Relaxed structures: Fm-3m GeTe(100) on P63/mmc BN(0001)

3 cells of GeTe(100) on 10 of BN(0001), with [011] along [1-100]; the film is strained by +3.1% and −0.8% in the plane and +0.1% along its normal. The learned potential PET-MAD placed the film on the substrate, for up to three pairs of terminations. DFT then relaxed up to 6 Å on each side of the interface, with the rest of the substrate held and the rest of the film rigid, and the same atoms of each slab alone.

The strained slab of Fm-3m GeTe(100) alone (24 Ge and 24 Te atoms), relaxed in r2SCAN+rVV10:
48
Lattice="0 4.3341 0 -12.5114 0 0 0 0 34.56" pbc="T T F"
Te -12.017 2.298 6.847
Te -7.846 2.298 6.846
Te -3.675 2.298 6.847
Ge -9.931 0.452 7.033
Ge -5.761 0.452 7.033
Ge -1.591 0.451 7.034
Ge -12.015 2.546 9.653
Ge -7.844 2.546 9.652
Ge -3.674 2.546 9.653
Te -9.929 0.151 9.773
Te -5.759 0.151 9.773
Te -1.589 0.151 9.774
Ge -9.932 0.246 12.82
Ge -5.761 0.246 12.82
Ge -1.591 0.246 12.82
Te -12.017 2.413 12.82
Te -7.846 2.413 12.82
Te -3.676 2.413 12.82
Te -9.932 0.246 15.796
Te -5.761 0.246 15.796
Te -1.591 0.246 15.796
Ge -12.017 2.413 15.796
Ge -7.846 2.413 15.796
Ge -3.676 2.413 15.796
Ge -9.932 0.246 18.772
Ge -5.761 0.246 18.772
Ge -1.591 0.246 18.772
Te -12.017 2.413 18.772
Te -7.846 2.413 18.772
Te -3.676 2.413 18.772
Te -9.932 0.246 21.748
Te -5.761 0.246 21.748
Te -1.591 0.246 21.748
Ge -12.017 2.413 21.748
Ge -7.846 2.413 21.748
Ge -3.676 2.413 21.748
Te -12.015 2.28 24.811
Te -7.845 2.28 24.811
Te -3.674 2.28 24.811
Ge -9.932 0.365 24.912
Ge -5.762 0.365 24.912
Ge -1.591 0.365 24.912
Ge -12.02 2.595 27.588
Ge -7.849 2.595 27.588
Ge -3.679 2.595 27.588
Te -9.933 0.097 27.739
Te -5.763 0.097 27.739
Te -1.592 0.097 27.739
